Relaxed crystal structures

MgB6 (Pm-3m), relaxed in r2SCAN:
{"group": "Pm-3m", "cell": {"a": 4.097}, "sites": [["Mg", "1a", 0, 0, 0], ["B", "6f", 0.201, 0.5, 0.5]]}
